Relaxed point defects in MgLa4Si3O13 (P63)

Each is one defect in a periodic cell, named by the atoms that it adds and removes. Nearby atoms may have rearranged, and its site needn't be the most stable one. Unless it was free, the lattice is the bulk crystal's, which may come from another functional.

One interstitial Mg atom (La16Mg5O52Si12, charge +2), loosely relaxed in r2SCAN:
85
Lattice="9.5618 0 0 4.7809 8.2808 0 0 0 13.9768" pbc="T T T"
La 4.754 2.806 0.082
Mg 10.171 6.369 0.12
O 3.083 0.921 0.436
O 7.298 2.487 0.368
O 4.059 5.185 0.411
O 4.888 8.242 1.293
O 8.928 7.001 1.539
O 11.24 5.575 1.579
Si 3.815 0.291 1.771
O 8.601 4.2 1.755
Si 3.167 4.953 1.773
La 6.123 6.327 1.791
La 10.634 1.976 1.882
Si 7.396 3.101 1.912
La 12.231 8.12 1.905
O 5.141 1.182 2.039
O 3.2 3.366 2.09
O 5.978 3.783 2.239
O 2.678 0.428 2.932
O 7.909 1.943 2.913
O 3.918 5.884 2.886
Mg 4.768 2.754 3.634
La 9.586 5.542 3.593
O 10.305 3.148 3.931
O 7.148 6.053 3.923
O 11.249 7.36 3.916
O 0.016 0.013 4.711
O 5.522 1.343 5.046
O 3.185 2.806 5.037
O 5.627 4.12 5.076
La 2.272 0.118 5.307
La 8.35 1.887 5.327
Si 11.243 3.369 5.261
Si 6.866 5.147 5.266
La 3.797 6.255 5.275
Si 10.607 8.048 5.259
O 8.295 4.457 5.621
O 11.142 4.955 5.594
O 9.305 7.151 5.641
O 11.823 7.889 6.344
O 10.513 2.436 6.392
O 6.404 6.267 6.371
La 4.784 2.74 7.027
Mg 9.559 5.491 7.042
O 3.075 0.925 7.45
O 7.181 2.217 7.391
O 4.017 5.095 7.403
O 4.806 8.279 8.218
O 8.725 4.112 8.546
O 11.122 5.409 8.531
O 8.747 6.92 8.582
Si 7.49 3.075 8.747
Si 3.093 4.906 8.738
La 5.984 6.383 8.731
La 12.085 8.117 8.684
Si 3.737 0.241 8.781
La 10.606 2.027 8.765
O 5.085 1.095 9.086
O 3.238 3.348 9.18
O 6.095 3.799 9.153
O 7.975 1.902 9.793
O 3.789 5.928 9.811
O 2.6 0.467 9.947
La 9.472 5.483 10.436
Mg 4.799 2.768 10.473
O 11.323 7.446 10.93
O 10.293 3.017 10.974
O 6.972 6.171 10.963
O 7.996 4.003 11.907
O 5.288 4.256 11.913
O 5.53 1.444 11.988
O 4.791 8.022 12.008
La 8.252 1.579 12.102
Si 6.714 5.003 12.054
La 3.58 6.081 12.182
Si 10.511 8.13 12.156
La 2.264 0.084 12.272
O 2.954 2.874 12.376
Si 10.995 3.383 12.392
O 9.187 7.235 12.425
O 10.782 5.002 12.66
O 10.042 2.676 13.539
O 11.481 7.819 13.477
O 6.944 5.609 13.566
Mg 8.506 4.09 13.802

One interstitial Mg atom (La16Mg5O52Si12, charge +1, atomic moments summing to 0.5 μB), loosely relaxed in r2SCAN:
85
Lattice="9.5618 0 0 4.7809 8.2808 0 0 0 13.9768" pbc="T T T"
La 4.762 2.828 0.078
Mg 10.082 6.382 0.173
O 3.076 0.923 0.444
O 7.318 2.462 0.352
O 4.074 5.205 0.432
O 4.904 8.231 1.321
O 11.261 5.624 1.61
O 8.887 7.019 1.597
O 8.663 4.174 1.714
Si 3.801 0.321 1.793
Si 3.18 4.974 1.787
La 6.132 6.314 1.76
La 10.634 1.978 1.869
Si 7.436 3.101 1.876
La 12.246 8.124 1.879
O 5.139 1.197 2.047
O 3.206 3.384 2.098
O 6.022 3.787 2.224
O 7.931 1.948 2.898
O 3.944 5.882 2.91
O 2.681 0.484 2.964
Mg 4.783 2.765 3.624
La 9.595 5.544 3.591
O 10.316 3.155 3.925
O 7.158 6.061 3.913
O 11.262 7.376 3.907
O 0.02 0.02 4.741
O 5.536 1.356 5.036
O 3.201 2.823 5.036
O 5.643 4.127 5.064
Si 10.617 8.061 5.248
La 2.272 0.129 5.317
La 8.361 1.899 5.316
Si 11.256 3.376 5.251
Si 6.878 5.157 5.257
La 3.81 6.255 5.285
O 8.309 4.47 5.612
O 11.149 4.964 5.577
O 9.315 7.164 5.629
O 11.829 7.903 6.338
O 10.531 2.438 6.38
O 6.421 6.271 6.37
La 4.791 2.756 7.026
Mg 9.573 5.512 7.056
O 7.185 2.239 7.364
O 4.032 5.081 7.389
O 3.096 0.934 7.453
O 0.049 0.015 8.197
O 8.774 4.09 8.527
O 11.15 5.458 8.468
O 8.779 6.932 8.574
Si 7.519 3.079 8.728
Si 3.102 4.931 8.742
La 12.101 8.106 8.683
Si 3.755 0.245 8.788
La 10.619 2.031 8.765
La 6.021 6.398 8.755
O 5.094 1.115 9.091
O 6.128 3.813 9.137
O 3.265 3.368 9.179
O 3.836 6.004 9.741
O 7.979 1.886 9.758
O 2.604 0.464 9.944
Mg 4.842 2.783 10.459
La 9.551 5.457 10.465
O 11.283 7.488 10.946
O 10.272 2.882 11.009
O 6.943 6.184 10.993
O 7.955 3.946 11.856
O 5.276 4.251 11.901
O 5.496 1.466 12
O 4.73 7.95 11.967
La 8.235 1.52 12.081
Si 6.713 4.984 12.051
La 3.445 5.945 12.123
Si 10.455 8.148 12.177
La 2.167 0.069 12.272
Si 10.936 3.366 12.413
O 9.125 7.272 12.432
O 2.937 3.025 12.472
O 10.428 4.879 12.908
O 10.051 2.473 13.509
O 11.408 7.808 13.503
O 6.976 5.551 13.574
Mg 8.603 4.067 13.73

One interstitial Si atom (La16Mg4O52Si13, charge +4), relaxed in r2SCAN:
85
Lattice="9.5618 0 0 4.7809 8.2808 0 0 0 13.9768" pbc="T T T"
La 4.732 2.841 0.073
O 7.879 2.044 0.152
Mg 9.751 5.613 0.207
O 4.022 5.165 0.442
O 3.132 0.97 0.483
O 9.629 0.256 1.006
O 6.435 3.941 1.387
Si 7.81 3.126 1.507
O 9.111 4.065 1.475
O 8.863 6.944 1.567
O 11.26 5.498 1.738
Si 3.829 0.25 1.784
La 6.122 6.374 1.751
Si 3.227 5.023 1.861
La 12 8.11 1.988
O 5.154 1.166 2.088
La 1.336 2.219 2.098
O 3.425 3.45 2.28
O 7.92 2.073 2.741
O 3.992 6.064 2.859
O 2.705 0.445 2.966
La 9.552 5.511 3.652
Mg 4.658 2.583 3.752
O 7.126 6.004 3.835
O 10.258 3.167 4.045
O 11.214 7.306 4.016
O 9.54 0.022 4.708
O 5.563 4.051 4.869
O 5.459 1.272 5.086
O 3.076 2.696 5.121
La 8.257 1.922 5.206
Si 6.798 5.071 5.154
La 3.78 6.26 5.321
La 2.22 0.055 5.36
Si 11.171 3.335 5.409
Si 10.569 7.994 5.366
O 8.238 4.421 5.524
O 11.129 4.918 5.734
O 9.268 7.095 5.726
O 6.295 6.165 6.27
O 11.808 7.89 6.431
O 10.387 2.388 6.481
La 4.69 2.705 7.024
Mg 9.54 5.499 7.116
O 7.038 2.483 7.18
O 3.043 0.877 7.478
O 4.045 5.101 7.501
O 4.924 8.095 8.399
O 8.612 4.268 8.519
Si 7.491 3.108 8.584
O 11.158 5.485 8.629
O 8.714 6.902 8.623
La 6.066 6.168 8.717
Si 3.798 0.222 8.773
La 10.603 1.935 8.803
Si 3.096 4.886 8.825
La 12.16 7.971 8.765
O 5.188 1.039 8.981
O 3.173 3.296 9.128
O 8.162 1.863 9.445
O 6.194 3.592 9.46
O 3.83 5.798 9.981
O 2.847 0.641 10.05
Mg 4.454 2.534 10.486
La 9.52 5.603 10.542
O 7.002 6.222 10.938
O 10.111 3.139 10.998
O 11.312 7.4 11.052
La 7.602 2.52 11.579
O 5.479 1.35 12.107
O 3.029 2.773 12.095
O 5.637 4.16 12.153
La 2.426 0.169 12.274
O 9.092 0.44 12.281
Si 11.076 3.326 12.29
Si 6.755 5.342 12.295
La 3.613 6.245 12.325
Si 10.569 8.035 12.367
O 9.195 7.186 12.55
O 8.181 4.606 12.582
O 11.048 4.881 12.729
O 6.245 6.478 13.342
O 10.43 2.303 13.491
O 11.525 7.707 13.645
Si 9.234 1.151 13.706

One interstitial Si atom (La16Mg4O52Si13, charge +3, atomic moments summing to 0.5 μB), loosely relaxed in r2SCAN:
85
Lattice="9.5618 0 0 4.7809 8.2808 0 0 0 13.9768" pbc="T T T"
La 4.621 2.882 0.089
O 7.888 2.021 0.17
Mg 9.771 5.596 0.215
O 3.143 0.892 0.46
O 4.066 5.288 0.487
O 9.641 0.259 1.021
O 6.448 3.993 1.326
Si 7.787 3.135 1.498
O 9.116 4.043 1.461
O 8.895 6.917 1.582
La 6.129 6.41 1.737
Si 3.835 0.223 1.787
O 11.28 5.451 1.784
La 1.497 2.388 1.928
Si 3.278 5.066 1.901
La 12 8.141 1.99
O 5.141 1.157 2.098
O 3.588 3.555 2.436
O 7.803 2.117 2.766
O 2.695 0.435 2.943
O 3.996 6.174 2.874
La 9.557 5.491 3.648
Mg 4.718 2.583 3.781
O 7.12 5.991 3.84
O 10.288 3.142 4.015
O 11.216 7.307 4.02
O 9.512 0.008 4.809
O 5.59 4.042 4.926
O 5.473 1.262 5.112
La 8.271 1.927 5.191
O 3.099 2.689 5.151
Si 6.813 5.081 5.176
La 2.211 0.072 5.314
La 3.776 6.253 5.326
Si 11.181 3.323 5.385
Si 10.563 7.977 5.372
O 8.252 4.427 5.55
O 11.131 4.908 5.716
O 9.253 7.085 5.711
O 6.315 6.179 6.288
O 10.392 2.394 6.474
O 11.776 7.842 6.458
La 4.707 2.706 7.036
Mg 9.535 5.487 7.106
O 7.068 2.422 7.204
O 3.045 0.868 7.454
O 4.051 5.103 7.502
O 4.902 8.107 8.422
O 8.613 4.247 8.522
Si 7.488 3.093 8.599
O 11.155 5.473 8.622
O 8.722 6.889 8.603
La 6.059 6.184 8.714
Si 3.778 0.207 8.753
La 10.586 1.945 8.8
Si 3.095 4.883 8.82
La 12.15 7.982 8.772
O 5.158 1.035 8.999
O 3.171 3.289 9.106
O 6.165 3.597 9.421
O 8.138 1.867 9.501
O 2.781 0.59 10.002
O 3.823 5.793 9.978
Mg 4.463 2.554 10.478
La 9.52 5.581 10.544
O 7.018 6.196 10.917
O 10.108 3.159 10.986
O 11.301 7.394 11.05
La 7.579 2.511 11.64
O 3.022 2.743 12.006
O 5.455 1.337 12.09
O 5.608 4.18 12.129
La 2.432 0.17 12.251
O 9.043 0.403 12.296
Si 11.091 3.315 12.285
Si 6.742 5.343 12.287
La 13.165 6.246 12.332
Si 10.552 8.028 12.365
O 9.182 7.168 12.53
O 8.161 4.6 12.593
O 11.045 4.882 12.702
O 6.239 6.5 13.31
O 10.406 2.254 13.415
Si 9.229 1.121 13.715
O 11.491 7.689 13.652

O in place of one La atom (La15Mg4O53Si12, charge -1), loosely relaxed in r2SCAN:
84
Lattice="9.5618 0 0 4.7809 8.2808 0 0 0 13.9768" pbc="T T T"
La 4.828 2.774 0.085
Mg 9.502 5.511 0.118
O 3.893 4.939 0.222
O 7.264 2.157 0.439
O 3.059 0.947 0.478
O 4.683 7.979 1.272
O 8.802 4.07 1.589
Si 3.138 4.95 1.626
O 11.192 5.516 1.572
O 9.07 7.032 1.591
Si 3.717 0.243 1.803
Si 7.518 3.08 1.791
La 11.777 8.141 1.772
La 10.591 1.978 1.86
O 5.131 6.832 1.949
O 5.017 1.194 2.139
O 6.086 3.676 2.175
O 3.248 3.477 2.268
O 3.892 6.176 2.591
O 8.028 1.906 2.847
O 2.608 0.523 2.956
Mg 4.815 2.797 3.576
La 9.486 5.5 3.557
O 10.328 3.085 3.942
O 11.266 7.314 3.949
O 7.229 6.119 3.998
O 4.786 8.249 4.869
O 5.591 4.169 5.039
O 5.596 1.322 5.071
O 3.202 2.805 5.094
Si 6.878 5.154 5.246
La 2.297 0.055 5.256
La 8.342 1.867 5.283
Si 11.248 3.35 5.278
La 3.809 6.235 5.256
Si 10.635 8.011 5.298
O 8.269 4.387 5.616
O 11.138 4.943 5.583
O 9.322 7.14 5.673
O 10.501 2.442 6.417
O 6.425 6.224 6.415
O 11.833 7.833 6.4
La 4.775 2.755 7.051
Mg 9.586 5.503 7.094
O 3.09 0.906 7.435
O 7.214 2.186 7.403
O 4.009 5.15 7.402
O 9.559 0.022 8.313
O 8.754 4.13 8.516
O 11.161 5.458 8.556
O 8.827 6.928 8.556
Si 7.484 3.138 8.71
Si 3.749 0.227 8.774
La 10.595 2.023 8.796
Si 3.116 4.923 8.757
La 6.028 6.375 8.758
La 12.084 8.159 8.788
O 6.056 3.855 8.99
O 5.061 1.129 9.115
O 3.231 3.341 9.117
O 2.571 0.388 9.905
O 7.887 2.046 9.863
O 3.849 5.872 9.876
Mg 4.74 2.718 10.605
La 9.562 5.505 10.557
O 7.193 5.917 10.782
O 11.213 7.356 10.9
O 10.277 3.122 10.96
O 9.491 0.093 11.748
O 5.691 3.992 11.961
O 5.52 1.334 12.051
O 3.151 2.793 12.059
La 8.264 1.972 12.243
Si 6.824 5.135 12.18
Si 10.551 8.027 12.238
La 2.2 0.113 12.331
Si 11.211 3.355 12.298
La 3.773 6.31 12.288
O 11.067 4.944 12.609
O 9.22 7.159 12.574
O 8.241 4.501 12.681
O 6.204 6.312 13.098
O 10.475 2.417 13.437
O 11.716 7.841 13.374

O in place of one La atom (La15Mg4O53Si12, charge -3), loosely relaxed in r2SCAN:
84
Lattice="9.5618 0 0 4.7809 8.2808 0 0 0 13.9768" pbc="T T T"
La 4.75 2.734 0.093
Mg 9.294 5.521 0.227
O 3.895 5.005 0.322
O 3.066 0.835 0.425
O 7.083 2.314 0.424
O 9.216 0.533 0.579
O 11.074 5.447 1.423
O 8.64 4.135 1.63
Si 2.957 4.763 1.594
O 8.941 6.954 1.615
La 12.041 8.175 1.671
Si 3.714 0.205 1.791
La 10.513 1.909 1.773
Si 7.386 3.123 1.835
O 3.06 3.201 1.966
O 5.04 1.118 2.079
O 5.955 3.678 2.273
O 4.158 6.718 2.816
O 7.941 1.954 2.877
O 2.619 0.505 2.953
O 3.605 5.352 3.026
Mg 4.78 2.759 3.597
La 9.522 5.557 3.556
O 11.251 7.383 3.903
O 10.301 3.162 3.96
O 7.246 6.118 4.045
O 9.621 0.134 4.948
O 3.212 2.858 5.035
O 5.558 1.358 5.073
La 2.333 0.098 5.237
O 5.714 4.128 5.154
La 3.835 6.334 5.21
La 8.35 1.961 5.294
Si 11.261 3.414 5.266
Si 6.925 5.196 5.329
Si 10.641 8.049 5.26
O 11.171 5 5.599
O 8.336 4.472 5.726
O 9.338 7.173 5.657
O 10.553 2.527 6.447
O 11.833 7.899 6.375
O 6.444 6.294 6.456
La 4.816 2.792 7.059
Mg 9.638 5.515 7.076
O 3.138 0.926 7.402
O 4.051 5.152 7.401
O 7.261 2.195 7.459
O 0.035 0.03 8.286
O 11.193 5.449 8.533
O 8.882 6.916 8.51
O 8.783 4.096 8.592
Si 3.796 0.212 8.722
Si 3.151 4.931 8.749
La 10.624 2.011 8.803
Si 7.511 3.108 8.804
La 6.044 6.403 8.788
La 12.123 8.186 8.794
O 5.087 1.133 9.082
O 3.262 3.35 9.116
O 6.086 3.85 9.05
O 2.61 0.332 9.843
O 3.876 5.904 9.851
O 7.87 2.017 9.965
La 9.629 5.452 10.544
Mg 4.818 2.683 10.606
O 7.235 5.919 10.815
O 11.138 7.387 10.804
O 10.306 3.048 10.927
O 0.101 0.024 11.586
O 3.202 2.635 11.965
O 5.647 4.047 11.964
O 5.448 1.288 12.061
Si 11.338 3.371 12.162
O 11.403 4.979 12.205
Si 6.873 5.09 12.194
Si 10.574 8.002 12.202
La 2.311 0.046 12.292
La 3.907 6.309 12.323
La 8.475 1.819 12.501
O 9.309 7.058 12.62
O 8.292 4.435 12.661
O 6.332 6.262 13.171
O 11.803 7.86 13.256
O 10.596 2.702 13.446

O in place of one La atom (La15Mg4O53Si12, charge -5), loosely relaxed in r2SCAN:
84
Lattice="9.5618 0 0 4.7809 8.2808 0 0 0 13.9768" pbc="T T T"
La 4.685 2.816 0.136
O 3.114 0.953 0.438
O 6.883 2.235 0.463
O 4.017 5.143 0.502
O 9.018 3.227 0.816
Mg 9.446 5.273 0.86
O 14.098 8.223 1.221
O 9.302 7.186 1.254
O 11.215 5.537 1.574
Si 3.779 0.212 1.745
Si 7.47 3.292 1.703
La 10.527 1.887 1.801
Si 3.066 4.875 1.831
O 7.805 4.931 1.795
La 11.783 8.15 1.791
La 5.952 6.235 1.89
O 3.07 3.277 2.05
O 5.824 3.688 2.159
O 4.914 1.186 2.364
O 2.521 0.083 2.772
O 7.852 2.178 2.896
O 3.846 5.658 3.029
Mg 4.831 2.768 3.661
O 10.376 2.868 3.985
O 6.725 6.196 4.141
O 11.551 7.602 4.068
O 0.047 0.069 4.964
O 3.218 2.772 5.07
La 2.33 0.079 5.232
O 5.583 1.369 5.201
La 8.343 2.01 5.196
Si 11.256 3.373 5.247
O 5.668 4.082 5.221
La 3.775 6.303 5.291
Si 10.651 8.045 5.341
Si 6.878 5.173 5.375
O 11.258 4.932 5.647
O 8.283 4.459 5.689
O 9.311 7.216 5.673
O 10.518 2.546 6.474
O 6.544 6.241 6.59
O 11.739 7.815 6.557
Mg 9.635 5.52 6.894
La 4.796 2.774 7.086
O 3.109 0.927 7.422
O 7.257 2.241 7.479
O 4.075 5.204 7.464
O 9.572 0.035 8.335
O 8.721 4.216 8.593
O 11.167 5.482 8.563
O 8.819 6.97 8.631
Si 3.736 0.267 8.783
La 10.574 2.081 8.754
Si 7.519 3.156 8.815
Si 3.12 4.957 8.771
La 6.019 6.43 8.831
La 12.116 8.231 8.832
O 5.048 1.162 9.134
O 3.233 3.363 9.061
O 6.08 3.84 9.161
O 2.516 0.456 9.857
O 7.971 2.068 9.944
O 3.849 5.863 9.924
Mg 4.872 2.82 10.598
La 9.57 5.57 10.581
O 10.37 3.215 10.819
O 7.072 6.137 10.912
O 11.317 7.382 10.875
O 9.507 0.052 11.775
O 5.759 1.51 11.938
O 3.287 2.731 11.863
Si 11.366 3.341 12.104
O 5.505 4.265 12.053
Si 10.622 8.188 12.123
Si 6.8 5.219 12.237
O 9.193 7.453 12.217
La 2.234 0.17 12.267
O 8.203 4.449 12.437
La 3.747 6.343 12.366
O 11.31 4.915 12.461
La 8.379 2.003 12.571
O 10.738 2.286 13.169
O 11.699 7.927 13.322
O 6.397 6.326 13.371

O in place of one La atom (La15Mg4O53Si12, charge -2, atomic moments summing to 0.9 μB), loosely relaxed in r2SCAN:
84
Lattice="9.5618 0 0 4.7809 8.2808 0 0 0 13.9768" pbc="T T T"
La 4.76 2.728 0.06
Mg 9.302 5.561 0.196
O 3.909 5.004 0.294
O 3.074 0.861 0.425
O 7.094 2.321 0.432
O 9.206 0.455 0.67
Si 2.955 4.75 1.536
O 11.12 5.513 1.48
O 8.659 4.158 1.612
O 8.972 6.98 1.613
La 11.983 8.243 1.645
Si 3.71 0.221 1.791
La 10.499 1.896 1.77
Si 7.393 3.16 1.829
O 3.059 3.227 1.985
O 5.03 1.143 2.109
O 5.953 3.702 2.261
O 4.209 6.672 2.754
O 2.604 0.497 2.947
O 7.936 1.991 2.879
O 3.76 5.406 2.947
Mg 4.84 2.722 3.627
La 9.514 5.553 3.553
O 10.305 3.152 3.948
O 11.354 7.357 3.915
O 7.225 6.109 4.033
O 9.597 0.079 4.939
O 3.231 2.842 5.023
O 5.622 1.34 5.074
O 5.7 4.119 5.149
La 2.324 0.096 5.238
Si 11.277 3.394 5.247
La 8.362 1.951 5.298
Si 6.919 5.182 5.319
Si 10.687 8.029 5.254
La 3.865 6.312 5.359
O 11.199 4.984 5.578
O 9.36 7.164 5.602
O 8.339 4.472 5.705
O 10.565 2.507 6.426
O 11.834 7.851 6.412
O 6.436 6.276 6.45
La 4.821 2.756 7.064
Mg 9.635 5.502 7.087
O 3.14 0.913 7.395
O 4.05 5.132 7.428
O 7.264 2.185 7.458
O 0.021 0.011 8.267
O 11.188 5.429 8.539
O 8.868 6.911 8.505
O 8.778 4.1 8.575
Si 3.789 0.207 8.727
La 10.621 1.996 8.794
Si 7.511 3.11 8.794
Si 3.141 4.912 8.775
La 6.045 6.402 8.807
La 12.121 8.176 8.82
O 6.081 3.842 9.041
O 5.088 1.12 9.081
O 3.262 3.329 9.123
O 2.606 0.34 9.85
O 3.867 5.882 9.874
O 7.875 2.024 9.96
La 9.606 5.471 10.543
Mg 4.801 2.698 10.601
O 7.221 5.933 10.819
O 11.155 7.372 10.826
O 10.305 3.076 10.915
O 0.047 0.048 11.596
O 5.465 1.309 12.036
O 3.195 2.687 11.982
O 5.646 4.051 11.97
Si 11.306 3.37 12.183
Si 6.855 5.113 12.2
Si 10.56 8.018 12.199
La 2.267 0.065 12.299
O 11.313 4.977 12.321
La 3.868 6.327 12.304
La 8.421 1.853 12.443
O 9.277 7.1 12.605
O 8.279 4.46 12.661
O 6.307 6.286 13.171
O 11.778 7.883 13.27
O 10.562 2.612 13.421

O in place of one La atom (La15Mg4O53Si12, charge -4, atomic moments summing to 0.9 μB), loosely relaxed in r2SCAN:
84
Lattice="9.5618 0 0 4.7809 8.2808 0 0 0 13.9768" pbc="T T T"
La 4.71 2.814 0.121
O 3.109 0.975 0.432
O 6.979 2.291 0.421
O 4.085 5.133 0.504
Mg 9.665 5.413 0.544
O 9.162 3.443 0.835
O 9.312 7.211 1.258
O 14.172 8.181 1.287
O 11.308 5.662 1.564
Si 3.803 0.247 1.733
Si 7.496 3.261 1.701
O 8 4.86 1.68
La 10.536 1.863 1.85
Si 3.115 4.911 1.832
La 11.807 8.142 1.808
La 6.009 6.283 1.875
O 3.063 3.311 2.036
O 5.937 3.729 2.196
O 4.947 1.242 2.308
O 2.561 0.127 2.779
O 7.98 2.155 2.83
O 3.929 5.654 3.032
Mg 4.853 2.795 3.675
O 10.395 2.853 3.994
O 6.814 6.165 4.091
O 11.549 7.587 4.057
O 0.06 0.057 4.945
O 3.231 2.773 5.077
La 2.349 0.073 5.232
O 5.607 1.374 5.176
La 8.362 1.992 5.206
O 5.668 4.092 5.21
Si 11.267 3.365 5.259
La 3.776 6.297 5.295
Si 10.665 8.048 5.338
Si 6.892 5.17 5.357
O 11.254 4.932 5.626
O 8.288 4.444 5.69
O 9.325 7.224 5.684
O 10.519 2.547 6.489
O 6.519 6.249 6.553
O 11.759 7.819 6.55
Mg 9.636 5.511 6.879
La 4.794 2.757 7.082
O 3.074 0.93 7.437
O 7.248 2.222 7.475
O 4.058 5.182 7.471
O 9.565 0.036 8.369
O 8.704 4.181 8.609
O 11.146 5.458 8.552
O 8.771 6.966 8.632
Si 3.716 0.269 8.79
La 10.571 2.081 8.773
Si 7.49 3.133 8.814
Si 3.1 4.94 8.776
La 5.995 6.416 8.81
La 12.096 8.196 8.826
O 5.046 1.148 9.116
O 3.229 3.352 9.099
O 6.057 3.825 9.158
O 2.538 0.49 9.909
O 3.807 5.857 9.933
O 7.938 2.041 9.951
Mg 4.77 2.836 10.603
La 9.509 5.562 10.555
O 10.341 3.236 10.871
O 7.037 6.149 10.899
O 11.26 7.362 10.89
O 14.248 8.262 11.776
O 5.629 1.475 11.951
O 3.204 2.873 11.992
O 5.457 4.266 12.029
Si 10.564 8.152 12.148
Si 11.239 3.357 12.228
Si 6.766 5.203 12.205
La 2.19 0.141 12.294
O 9.168 7.363 12.31
La 8.315 1.94 12.415
O 8.147 4.388 12.364
La 3.691 6.297 12.356
O 11.074 4.905 12.705
O 10.6 2.226 13.219
O 11.69 7.949 13.319
O 6.418 6.289 13.377

O in place of one Mg atom (La16Mg3O53Si12, charge -2), loosely relaxed in r2SCAN:
84
Lattice="9.5618 0 0 4.7809 8.2808 0 0 0 13.9768" pbc="T T T"
La 4.798 2.738 0.099
O 3.091 0.929 0.492
O 7.22 2.197 0.5
O 4.061 5.119 0.492
O 4.818 8.276 1.272
La 10.563 2.098 1.771
O 8.722 3.989 1.821
O 11.312 5.532 1.811
La 6.122 6.36 1.774
O 8.666 7 1.814
La 12.072 8.075 1.775
Si 3.702 0.307 1.884
Si 7.447 3.029 1.894
Si 3.22 4.909 1.886
O 5.069 1.139 2.16
O 3.268 3.311 2.174
O 6.037 3.787 2.172
O 2.531 0.595 2.996
O 7.791 1.869 3.001
O 4.048 5.797 2.991
La 9.568 5.51 3.476
Mg 4.788 2.745 3.642
O 10.316 3.088 3.96
O 7.093 6.057 3.963
O 11.296 7.368 3.963
O 14.33 8.262 4.855
O 5.507 1.322 5.1
O 3.195 2.848 5.097
O 5.661 4.065 5.1
La 2.248 0.104 5.301
La 8.322 1.874 5.315
Si 11.23 3.361 5.283
Si 6.87 5.13 5.288
La 3.757 6.243 5.317
Si 10.585 8.018 5.281
O 8.296 4.436 5.635
O 11.111 4.944 5.623
O 9.261 7.133 5.591
O 10.506 2.425 6.416
O 6.413 6.225 6.419
O 11.733 7.839 6.436
La 4.778 2.731 7.08
Mg 9.549 5.5 7.079
O 3.143 0.906 7.386
O 7.19 2.214 7.431
O 4.01 5.069 7.414
O 14.304 8.247 8.167
O 8.799 6.892 8.521
O 8.702 4.137 8.582
O 11.15 5.417 8.57
Si 3.71 0.189 8.753
La 10.554 1.966 8.766
Si 7.482 3.087 8.79
Si 3.109 4.886 8.773
La 5.998 6.385 8.788
La 12.092 8.119 8.796
O 3.22 3.31 9.148
O 5.016 1.072 9.163
O 6.058 3.773 9.165
O 2.422 0.335 9.755
O 3.862 5.871 9.836
O 7.957 1.944 9.856
Mg 4.788 2.707 10.609
La 9.569 5.463 10.583
O 10.318 2.969 10.882
O 7.003 6.091 10.9
O 11.447 7.352 10.949
O 9.053 7.815 11.32
O 4.792 8.256 11.716
O 3.209 2.508 11.992
O 5.407 4.19 12.021
O 5.807 1.476 12.068
Si 11.324 3.248 12.14
O 8.121 4.229 12.213
O 11.4 4.848 12.206
Si 6.762 5.089 12.162
Si 10.703 8.134 12.169
La 2.184 0.085 12.311
La 8.364 1.872 12.308
La 3.763 6.243 12.28
O 9.366 7.198 12.688
O 10.561 2.465 13.365
O 6.472 6.143 13.384
O 11.8 7.895 13.378

O in place of one Mg atom (La16Mg3O53Si12, charge -4), loosely relaxed in r2SCAN:
84
Lattice="9.5618 0 0 4.7809 8.2808 0 0 0 13.9768" pbc="T T T"
La 4.754 2.794 0.078
O 3.089 0.944 0.509
O 7.192 2.207 0.52
O 4.066 5.215 0.543
O 9.542 0.053 1.343
La 10.562 2.16 1.671
O 8.709 3.991 1.829
La 6.081 6.423 1.776
La 12.015 8.108 1.779
Si 3.687 0.349 1.912
Si 7.416 3.051 1.907
Si 3.226 4.953 1.926
O 11.318 5.577 1.898
O 8.682 7.047 1.861
O 3.255 3.343 2.147
O 5.043 1.197 2.19
O 6.02 3.837 2.167
O 2.5 0.636 3.007
O 7.708 1.912 3.049
O 4.058 5.784 3.069
La 9.552 5.53 3.501
Mg 4.783 2.778 3.651
O 10.306 3.097 3.936
O 7.098 6.087 3.961
O 11.25 7.41 3.971
O 14.319 8.26 4.886
O 5.449 1.352 5.109
O 3.187 2.894 5.082
O 5.638 4.113 5.098
La 2.224 0.136 5.323
La 8.317 1.871 5.341
Si 11.216 3.386 5.256
Si 6.864 5.156 5.28
Si 10.561 8.06 5.296
La 3.746 6.226 5.425
O 8.283 4.45 5.623
O 11.093 4.97 5.582
O 9.261 7.153 5.648
O 10.507 2.453 6.398
O 6.413 6.247 6.412
O 11.744 7.915 6.42
La 4.737 2.828 7.124
Mg 9.56 5.553 7.148
O 3.125 0.904 7.411
O 7.163 2.288 7.42
O 3.971 5.128 7.533
O 9.582 0.099 8.098
O 11.127 5.546 8.478
O 8.713 4.152 8.589
O 8.762 6.924 8.595
Si 3.717 0.23 8.788
La 10.582 2.064 8.789
Si 7.479 3.117 8.8
La 5.979 6.434 8.779
La 12.129 8.123 8.792
O 3.275 3.26 8.986
Si 2.996 4.925 9.049
O 5.035 1.096 9.168
O 6.07 3.815 9.21
O 3.915 6.182 9.73
O 2.478 0.42 9.844
O 7.948 1.948 9.835
Mg 4.733 2.754 10.615
O 11.931 4.674 10.683
La 9.603 5.5 10.676
O 6.946 6.169 10.913
O 11.287 7.452 10.925
O 10.189 2.934 10.956
O 14.231 8.182 11.81
O 5.717 1.531 12.026
O 3.19 2.566 12.044
O 5.321 4.289 12.03
Si 11.302 3.376 12.111
O 8.016 4.227 12.171
Si 6.704 5.159 12.165
La 13.052 6.143 12.22
O 9.111 7.47 12.217
Si 10.545 8.188 12.186
La 2.127 0.136 12.303
La 8.359 1.859 12.296
O 11.08 4.785 12.882
O 10.554 2.295 13.294
O 6.518 6.16 13.444
O 11.564 7.892 13.43
